Relaxed structures from a DFT study of Li on Au's site at the intrinsic stacking fault on (111) in Au (Fm-3m)

They can include metastable forms, forms that only their symmetry keeps from distorting, and reference structures, such as a clean host or a free molecule. Many lattices were held, and may come from another functional. Learned potentials proposed many of the starting structures, and made any amorphous part.

A periodic cell with the fault and a point defect at one site (131 Au and 1 Li atoms), relaxed in r2SCAN:
132
Lattice="8.7537 -5.054 0 0 10.108 0 0 0 26.2549" pbc="T T T"
Au 5.836 -3.37 2.365
Au 1.459 -0.842 2.366
Au 4.377 -0.842 2.364
Au 7.296 -0.842 2.365
Au 0 1.685 2.366
Au 2.918 1.685 2.366
Au 5.835 1.684 2.365
Au 1.459 4.212 2.364
Au 4.376 4.212 2.365
Au 7.295 4.212 2.364
Au -0.001 6.74 2.365
Au 2.918 6.74 2.365
Au 5.833 -1.683 4.746
Au 5.839 3.371 4.746
Au 1.459 5.893 4.746
Au 7.295 -4.211 4.751
Au 2.918 -1.685 4.751
Au 1.459 0.842 4.753
Au 4.377 0.843 4.751
Au 7.295 0.842 4.75
Au 0 3.369 4.751
Au 2.918 3.369 4.751
Au 4.377 5.896 4.75
Au 0 8.423 4.751
Au 4.375 -2.525 7.135
Au 7.292 -2.526 7.129
Au 0.003 0.002 7.14
Au 2.915 0.002 7.14
Au 5.833 0.001 7.135
Au 1.459 2.523 7.14
Au 4.379 2.528 7.129
Au 7.297 2.529 7.135
Au 0.001 5.051 7.135
Au 2.917 5.051 7.135
Au 5.838 5.055 7.135
Au 1.459 7.578 7.129
Au 5.837 -3.366 9.515
Au 1.459 -0.82 9.548
Au 4.366 -0.836 9.523
Au 7.292 -0.845 9.515
Au 0.019 1.674 9.548
Au 2.899 1.674 9.548
Au 5.834 1.688 9.515
Au 1.459 4.2 9.523
Au 4.379 4.209 9.515
Au 7.305 4.218 9.523
Au 0.004 6.738 9.515
Au 2.914 6.738 9.515
Au 7.333 -4.209 11.902
Au 2.897 -1.652 11.902
Au 5.834 -1.684 11.902
Li 1.459 0.842 11.907
Au 4.338 0.845 11.902
Au 7.295 0.842 11.901
Au 0.017 3.335 11.902
Au 2.901 3.335 11.902
Au 5.837 3.37 11.902
Au 1.459 5.894 11.902
Au 4.377 5.896 11.901
Au 0.021 8.456 11.902
Au 5.836 -3.367 14.301
Au 1.459 -0.826 14.27
Au 4.366 -0.836 14.298
Au 7.293 -0.844 14.301
Au 0.014 1.676 14.27
Au 2.904 1.676 14.27
Au 5.835 1.687 14.301
Au 1.459 4.199 14.298
Au 4.379 4.21 14.301
Au 7.306 4.218 14.298
Au 0.002 6.738 14.301
Au 2.915 6.738 14.301
Au 7.295 -4.212 16.696
Au 2.918 -1.684 16.696
Au 5.835 -1.684 16.691
Au 1.459 0.842 16.684
Au 4.377 0.842 16.696
Au 7.295 0.842 16.695
Au 0 3.369 16.696
Au 2.918 3.369 16.696
Au 5.836 3.37 16.691
Au 1.459 5.896 16.691
Au 4.377 5.896 16.695
Au 0 8.424 16.696
Au 4.378 -2.527 19.081
Au 7.294 -2.526 19.078
Au 0.001 0.001 19.077
Au 2.917 0.001 19.077
Au 5.837 -0.001 19.081
Au 1.459 2.526 19.077
Au 4.378 2.528 19.078
Au 7.294 2.527 19.081
Au 0 5.055 19.081
Au 2.918 5.055 19.081
Au 5.835 5.053 19.081
Au 1.459 7.58 19.078
Au 5.837 -3.37 21.465
Au 1.459 -0.842 21.463
Au 4.376 -0.842 21.463
Au 7.296 -0.843 21.465
Au 0 1.685 21.463
Au 2.918 1.685 21.463
Au 5.835 1.684 21.465
Au 1.459 4.211 21.463
Au 4.376 4.211 21.465
Au 7.295 4.212 21.463
Au 0 6.74 21.465
Au 2.918 6.74 21.465
Au 7.294 -4.212 23.85
Au 2.918 -1.685 23.85
Au 5.836 -1.685 23.849
Au 1.459 0.842 23.847
Au 4.377 0.842 23.85
Au 7.295 0.842 23.849
Au 0 3.37 23.85
Au 2.918 3.37 23.85
Au 5.836 3.369 23.849
Au 1.459 5.896 23.849
Au 4.377 5.896 23.849
Au -0.001 8.423 23.85
Au 4.377 -2.527 26.235
Au 7.295 -2.527 26.234
Au 0.002 0.001 26.235
Au 2.916 0.001 26.235
Au 5.836 0 26.235
Au 1.459 2.525 26.235
Au 4.377 2.527 26.234
Au 7.295 2.527 26.235
Au 0 5.054 26.235
Au 2.918 5.054 26.235
Au 5.836 5.054 26.235
Au 1.459 7.581 26.234

A periodic cell with the fault and a point defect at one site (131 Au and 1 Li atoms), relaxed in r2SCAN:
132
Lattice="8.7537 -5.054 0 0 10.108 0 0 0 26.2549" pbc="T T T"
Au 5.836 -3.369 2.372
Au 1.459 -0.843 2.372
Au 4.377 -0.843 2.372
Au 7.29 -0.84 2.364
Au -0.001 1.685 2.372
Au 2.918 1.685 2.373
Au 5.836 1.685 2.372
Au 1.458 4.212 2.372
Au 4.378 4.212 2.372
Au 7.299 4.214 2.364
Au 0 6.739 2.372
Au 2.918 6.733 2.364
Au 8.749 -1.682 4.748
Au 5.841 3.372 4.748
Au 2.918 8.418 4.748
Au 7.297 -4.21 4.757
Au 5.833 -1.683 4.757
Au 1.463 0.845 4.76
Au 4.373 0.845 4.76
Au 7.292 0.844 4.757
Au 2.918 3.365 4.76
Au 1.459 5.893 4.757
Au 4.377 5.893 4.757
Au 0.002 8.425 4.757
Au 4.372 -2.525 7.138
Au 7.299 -2.524 7.138
Au 0.008 0.004 7.138
Au 5.828 0.004 7.138
Au 7.291 2.53 7.138
Au -0.001 5.049 7.138
Au 2.918 5.045 7.138
Au 5.836 5.049 7.138
Au 1.464 7.583 7.138
Au 2.918 0.024 7.164
Au 1.48 2.515 7.164
Au 4.356 2.515 7.164
Au 5.836 -3.369 9.506
Au 1.481 -0.805 9.509
Au 4.355 -0.805 9.509
Au 7.296 -0.843 9.509
Au 0.043 1.685 9.509
Li 2.918 1.685 9.512
Au 5.792 1.685 9.509
Au 1.48 4.174 9.509
Au 4.355 4.174 9.509
Au 7.294 4.211 9.509
Au 0 6.739 9.506
Au 2.918 6.74 9.509
Au 7.298 -4.213 11.886
Au 2.918 -1.675 11.896
Au 5.836 -1.682 11.886
Au 7.292 0.841 11.886
Au 1.475 0.852 11.864
Au 4.36 0.852 11.864
Au 0.008 3.365 11.896
Au 2.918 3.35 11.864
Au 5.828 3.365 11.896
Au 1.461 5.895 11.886
Au 4.374 5.895 11.886
Au 0 8.426 11.886
Au 5.836 -3.369 14.293
Au 1.459 -0.843 14.301
Au 4.377 -0.843 14.301
Au 7.293 -0.841 14.294
Au -0.001 1.685 14.301
Au 2.918 1.685 14.287
Au 5.837 1.685 14.301
Au 1.458 4.212 14.301
Au 4.378 4.212 14.301
Au 7.297 4.213 14.294
Au 0 6.739 14.293
Au 2.918 6.736 14.294
Au 5.837 -1.686 16.693
Au 8.752 -1.684 16.696
Au 1.46 0.843 16.691
Au 4.376 0.843 16.691
Au 7.296 0.842 16.693
Au 2.918 3.368 16.691
Au 5.837 3.37 16.696
Au 8.752 3.368 16.693
Au 1.459 5.898 16.693
Au 4.377 5.898 16.693
Au 7.293 5.896 16.693
Au 2.918 8.422 16.696
Au 4.378 -2.526 19.081
Au 7.295 -2.528 19.081
Au 0 0 19.077
Au 2.918 0 19.079
Au 5.836 0 19.077
Au 1.459 2.527 19.079
Au 4.377 2.527 19.079
Au 7.294 2.526 19.081
Au 0.001 5.054 19.081
Au 2.918 5.054 19.077
Au 5.835 5.054 19.081
Au 1.458 7.582 19.081
Au 5.836 -3.369 21.466
Au 1.458 -0.842 21.467
Au 4.378 -0.842 21.467
Au 7.295 -0.843 21.466
Au 0 1.684 21.467
Au 2.918 1.685 21.464
Au 5.836 1.684 21.467
Au 1.46 4.212 21.467
Au 4.376 4.212 21.467
Au 7.294 4.211 21.466
Au 0 6.739 21.466
Au 2.918 6.739 21.466
Au 7.295 -4.211 23.853
Au 2.918 -1.684 23.852
Au 5.836 -1.685 23.853
Au 1.46 0.843 23.853
Au 4.376 0.843 23.853
Au 7.295 0.843 23.853
Au 0.001 3.369 23.852
Au 2.918 3.368 23.853
Au 5.835 3.369 23.852
Au 1.459 5.896 23.853
Au 4.377 5.896 23.853
Au 0 8.423 23.853
Au 4.377 -2.526 26.239
Au 7.296 -2.528 26.239
Au 0.001 0.001 26.237
Au 2.918 0 26.242
Au 5.835 0.001 26.237
Au 1.459 2.527 26.242
Au 4.377 2.527 26.242
Au 7.294 2.526 26.239
Au 0.001 5.054 26.239
Au 2.918 5.052 26.237
Au 5.834 5.054 26.239
Au 1.458 7.582 26.239

A periodic cell with the fault and a point defect at one site (131 Au and 1 Li atoms), relaxed in r2SCAN:
132
Lattice="8.7537 -5.054 0 0 10.108 0 0 0 26.2549" pbc="T T T"
Au 5.831 -3.367 2.366
Au 1.455 -0.84 2.377
Au 4.375 -0.841 2.374
Au 7.295 -0.845 2.374
Au 0 1.68 2.377
Au 2.922 1.687 2.366
Au 5.838 1.686 2.374
Au 1.459 4.209 2.374
Au 4.379 4.213 2.374
Au 7.299 4.214 2.377
Au 0 6.734 2.366
Au 2.916 6.74 2.374
Au 7.316 -4.224 4.783
Au 2.91 -1.68 4.757
Au 5.836 -1.69 4.757
Au 1.438 0.83 4.783
Au 4.372 0.845 4.757
Au 7.299 0.845 4.757
Au 0 3.361 4.757
Au 2.918 3.364 4.757
Au 5.843 3.374 4.757
Au 1.455 5.899 4.757
Au 4.381 5.899 4.757
Au 0 8.447 4.783
Au 7.317 -2.565 7.128
Au 4.378 -2.528 7.128
Li 0 0 7.139
Au 2.874 -0.001 7.128
Au 5.836 0 7.125
Au 1.436 2.489 7.128
Au 4.376 2.526 7.128
Au 7.316 2.566 7.128
Au 0 5.055 7.128
Au 2.918 5.054 7.125
Au 5.88 5.053 7.128
Au 1.437 7.62 7.128
Au 5.845 -3.374 9.498
Au 1.439 -0.831 9.476
Au 4.374 -0.846 9.497
Au 7.299 -0.843 9.497
Au 0 1.662 9.476
Au 2.909 1.68 9.498
Au 5.835 1.689 9.497
Au 1.454 4.211 9.497
Au 4.38 4.208 9.497
Au 7.314 4.223 9.476
Au 0 6.749 9.498
Au 2.919 6.743 9.497
Au 7.299 -4.214 11.889
Au 2.925 -1.689 11.899
Au 5.841 -1.686 11.889
Au 1.455 0.84 11.889
Au 4.373 0.838 11.889
Au 7.293 0.848 11.889
Au 0 3.378 11.899
Au 2.913 3.368 11.889
Au 5.829 3.365 11.899
Au 1.461 5.902 11.889
Au 4.381 5.892 11.889
Au 0 8.428 11.889
Au 5.835 -3.369 14.299
Au 1.46 -0.843 14.3
Au 4.379 -0.841 14.303
Au 7.293 -0.841 14.303
Au 0 1.685 14.3
Au 2.918 1.685 14.299
Au 5.836 1.682 14.303
Au 1.461 4.213 14.303
Au 4.375 4.213 14.303
Au 7.294 4.211 14.3
Au 0 6.738 14.299
Au 2.918 6.736 14.303
Au 7.295 -4.212 16.696
Au 2.917 -1.684 16.695
Au 5.836 -1.685 16.698
Au 1.459 0.842 16.696
Au 4.376 0.842 16.698
Au 7.295 0.843 16.698
Au 0 3.369 16.695
Au 2.918 3.369 16.698
Au 5.836 3.37 16.695
Au 1.459 5.897 16.698
Au 4.377 5.896 16.698
Au 0 8.423 16.696
Au 4.377 -2.527 19.082
Au 7.295 -2.526 19.083
Au 0 0 19.079
Au 2.918 -0.001 19.083
Au 5.836 0 19.082
Au 1.458 2.528 19.083
Au 4.376 2.527 19.082
Au 7.294 2.527 19.083
Au 0 5.054 19.082
Au 2.918 5.054 19.082
Au 5.836 5.053 19.083
Au 1.46 7.581 19.083
Au 5.836 -3.369 21.467
Au 1.458 -0.842 21.468
Au 4.377 -0.842 21.469
Au 7.294 -0.842 21.469
Au 0 1.683 21.468
Au 2.918 1.684 21.467
Au 5.836 1.684 21.469
Au 1.459 4.212 21.469
Au 4.377 4.212 21.469
Au 7.296 4.212 21.468
Au 0 6.739 21.467
Au 2.918 6.738 21.469
Au 7.295 -4.212 23.857
Au 2.916 -1.684 23.852
Au 5.837 -1.685 23.854
Au 1.459 0.842 23.857
Au 4.376 0.841 23.854
Au 7.294 0.844 23.854
Au 0 3.368 23.852
Au 2.917 3.369 23.854
Au 5.837 3.37 23.852
Au 1.459 5.897 23.854
Au 4.378 5.895 23.854
Au 0 8.423 23.857
Au 4.372 -2.524 26.235
Au 7.294 -2.527 26.243
Au 0 0 26.243
Au 2.918 0 26.243
Au 5.836 0 26.242
Au 1.46 2.527 26.243
Au 4.381 2.53 26.235
Au 7.295 2.526 26.243
Au 0 5.049 26.235
Au 2.918 5.054 26.242
Au 5.835 5.054 26.243
Au 1.459 7.58 26.243

A periodic cell with the fault and a point defect at one site (131 Au and 1 Li atoms), relaxed in r2SCAN:
132
Lattice="8.7537 -5.054 0 0 10.108 0 0 0 26.2549" pbc="T T T"
Au 2.918 0.023 0.017
Au 1.479 2.515 0.017
Au 4.357 2.515 0.017
Au 5.836 -3.369 2.359
Au 1.48 -0.804 2.363
Au 4.356 -0.804 2.363
Au 7.296 -0.843 2.36
Au 0.043 1.684 2.363
Li 2.918 1.685 2.364
Au 5.793 1.684 2.363
Au 1.481 4.175 2.363
Au 4.355 4.175 2.363
Au 7.294 4.211 2.36
Au 0 6.739 2.359
Au 2.918 6.74 2.36
Au 7.298 -4.214 4.732
Au 2.918 -1.674 4.733
Au 5.837 -1.68 4.732
Au 7.292 0.84 4.732
Au 1.479 0.854 4.711
Au 4.357 0.854 4.711
Au 2.918 3.346 4.711
Au 0.009 3.364 4.733
Au 5.827 3.364 4.733
Au 1.463 5.895 4.732
Au 4.373 5.895 4.732
Au -0.001 8.428 4.732
Au 4.377 -2.524 7.114
Au 7.297 -2.529 7.114
Au 2.918 0.004 7.114
Au 5.842 -0.004 7.123
Au 1.462 2.525 7.114
Au 4.373 2.525 7.114
Au 7.292 2.525 7.114
Au 0.003 5.053 7.114
Au 2.918 5.061 7.123
Au 5.833 5.053 7.114
Au 8.748 5.05 7.123
Au 1.459 7.584 7.114
Au 5.836 -3.369 9.499
Au 1.458 -0.843 9.5
Au 4.378 -0.843 9.5
Au 7.3 -0.845 9.507
Au -0.001 1.684 9.5
Au 2.918 1.685 9.501
Au 5.837 1.684 9.5
Au 1.459 4.213 9.5
Au 4.377 4.213 9.5
Au 7.29 4.209 9.507
Au 0 6.739 9.499
Au 2.918 6.745 9.507
Au 7.295 -4.211 11.897
Au 2.918 -1.683 11.9
Au 5.835 -1.685 11.897
Au 1.459 0.842 11.896
Au 4.377 0.842 11.896
Au 7.294 0.843 11.897
Au 0.001 3.369 11.9
Au 2.918 3.37 11.896
Au 5.835 3.369 11.9
Au 1.459 5.896 11.897
Au 4.377 5.896 11.897
Au 0.001 8.423 11.897
Au 5.836 -3.369 14.306
Au 1.457 -0.842 14.308
Au 4.378 -0.842 14.308
Au 7.296 -0.843 14.306
Au 0 1.683 14.308
Au 2.918 1.685 14.303
Au 5.836 1.683 14.308
Au 1.46 4.213 14.308
Au 4.376 4.213 14.308
Au 7.293 4.211 14.306
Au 0 6.739 14.306
Au 2.918 6.74 14.306
Au 7.294 -4.212 16.703
Au 2.918 -1.684 16.703
Au 5.836 -1.685 16.703
Au 1.461 0.843 16.704
Au 4.375 0.843 16.704
Au 7.295 0.842 16.703
Au 0.001 3.369 16.703
Au 2.918 3.367 16.704
Au 5.835 3.369 16.703
Au 1.459 5.897 16.703
Au 4.377 5.897 16.703
Au 0 8.423 16.703
Au 4.377 -2.525 19.089
Au 7.296 -2.528 19.089
Au 0.001 0.001 19.086
Au 2.918 0 19.092
Au 5.835 0.001 19.086
Au 1.459 2.527 19.092
Au 4.377 2.527 19.092
Au 7.294 2.526 19.089
Au 0.002 5.054 19.089
Au 2.918 5.053 19.086
Au 5.834 5.054 19.089
Au 1.458 7.582 19.089
Au 5.836 -3.369 21.475
Au 1.459 -0.843 21.477
Au 4.377 -0.843 21.477
Au 7.291 -0.84 21.469
Au 0 1.685 21.477
Au 2.918 1.685 21.479
Au 5.836 1.685 21.477
Au 1.459 4.212 21.477
Au 4.377 4.212 21.477
Au 7.299 4.214 21.469
Au 0 6.739 21.475
Au 2.918 6.734 21.469
Au 7.297 -4.21 23.861
Au 5.834 -1.683 23.861
Au 8.75 -1.682 23.855
Au 1.463 0.845 23.867
Au 4.373 0.845 23.867
Au 7.292 0.844 23.861
Au 2.918 3.365 23.867
Au 5.84 3.372 23.855
Au 1.459 5.894 23.861
Au 4.377 5.894 23.861
Au 0.002 8.425 23.861
Au 2.918 8.419 23.855
Au 4.373 -2.524 26.245
Au 7.3 -2.525 26.245
Au 0.008 0.004 26.245
Au 5.828 0.004 26.245
Au 7.29 2.529 26.245
Au 0.001 5.049 26.245
Au 2.918 5.045 26.245
Au 5.835 5.049 26.245
Au 1.463 7.584 26.245

A periodic cell with the fault and a point defect at one site (131 Au and 1 Li atoms), relaxed in r2SCAN:
132
Lattice="8.7537 -5.054 0 0 10.108 0 0 0 26.2549" pbc="T T T"
Au 5.845 -3.375 2.35
Au 1.439 -0.831 2.327
Au 0 1.662 2.327
Au 2.909 1.679 2.35
Au 7.314 4.223 2.327
Au 0 6.749 2.35
Au 4.374 -0.845 2.352
Au 7.299 -0.844 2.352
Au 5.835 1.689 2.352
Au 1.455 4.21 2.352
Au 4.38 4.209 2.352
Au 2.919 6.743 2.352
Au 7.298 -4.213 4.733
Au 2.921 -1.687 4.743
Au 5.837 -1.686 4.735
Au 1.456 0.841 4.733
Au 4.375 0.842 4.735
Au 7.295 0.844 4.735
Au 0 3.373 4.743
Au 2.916 3.368 4.735
Au 5.833 3.367 4.743
Au 1.459 5.898 4.735
Au 4.379 5.896 4.735
Au 0 8.427 4.733
Au 4.38 -2.529 7.127
Au 7.295 -2.527 7.121
Au 0 0 7.12
Au 2.918 0 7.121
Au 5.836 0 7.122
Au 1.459 2.527 7.121
Au 4.374 2.525 7.127
Au 7.295 2.527 7.121
Au 0 5.058 7.127
Au 2.918 5.054 7.122
Au 5.835 5.054 7.121
Au 1.459 7.581 7.121
Au 5.837 -3.37 9.508
Au 1.459 -0.842 9.505
Au 4.376 -0.842 9.507
Au 7.294 -0.843 9.507
Au 0 1.685 9.505
Au 2.917 1.684 9.508
Au 5.837 1.685 9.507
Au 1.459 4.211 9.507
Au 4.378 4.212 9.507
Au 7.295 4.212 9.505
Au 0 6.74 9.508
Au 2.917 6.739 9.507
Au 7.295 -4.212 11.901
Au 2.918 -1.685 11.902
Au 5.836 -1.684 11.901
Au 1.458 0.842 11.901
Au 4.377 0.842 11.901
Au 7.294 0.842 11.901
Au 0 3.369 11.902
Au 2.917 3.37 11.901
Au 5.836 3.369 11.902
Au 1.46 5.896 11.901
Au 4.377 5.896 11.901
Au 0 8.424 11.901
Au 5.836 -3.369 14.309
Au 1.458 -0.842 14.31
Au 4.377 -0.842 14.31
Au 7.294 -0.842 14.31
Au 0 1.684 14.31
Au 2.918 1.685 14.309
Au 5.836 1.684 14.31
Au 1.46 4.212 14.31
Au 4.377 4.212 14.31
Au 7.295 4.212 14.31
Au 0 6.739 14.309
Au 2.917 6.738 14.31
Au 7.295 -4.212 16.706
Au 2.917 -1.684 16.703
Au 5.837 -1.685 16.705
Au 1.459 0.842 16.706
Au 4.376 0.842 16.705
Au 7.294 0.843 16.705
Au 0 3.368 16.703
Au 2.917 3.369 16.705
Au 5.837 3.37 16.703
Au 1.459 5.897 16.705
Au 4.378 5.896 16.705
Au 0 8.423 16.706
Au 4.374 -2.525 19.085
Au 7.295 -2.527 19.091
Au 0 0 19.091
Au 2.918 0 19.091
Au 5.836 0 19.09
Au 1.459 2.527 19.091
Au 4.38 2.529 19.085
Au 7.295 2.527 19.091
Au 0 5.05 19.085
Au 2.918 5.054 19.09
Au 5.835 5.054 19.091
Au 1.459 7.581 19.091
Au 5.833 -3.367 21.469
Au 1.456 -0.841 21.479
Au 4.375 -0.842 21.476
Au 7.295 -0.844 21.476
Au 0 1.681 21.479
Au 2.921 1.687 21.469
Au 5.837 1.686 21.476
Au 1.459 4.21 21.476
Au 4.379 4.212 21.476
Au 7.298 4.213 21.479
Au 0 6.735 21.469
Au 2.916 6.74 21.476
Au 7.314 -4.223 23.885
Au 2.909 -1.679 23.862
Au 5.835 -1.689 23.859
Au 1.439 0.831 23.885
Au 4.374 0.845 23.859
Au 7.299 0.844 23.859
Au 0 3.359 23.862
Au 2.919 3.365 23.859
Au 5.845 3.375 23.862
Au 1.455 5.898 23.859
Au 4.38 5.899 23.859
Au 0 8.446 23.885
Au 7.315 -2.563 26.233
Au 4.377 -2.527 26.233
Li 0 0 26.233
Au 2.877 0 26.233
Au 5.836 0 26.233
Au 1.438 2.491 26.233
Au 4.377 2.527 26.233
Au 7.315 2.563 26.233
Au 0 5.054 26.233
Au 2.918 5.054 26.233
Au 5.877 5.054 26.233
Au 1.438 7.617 26.233
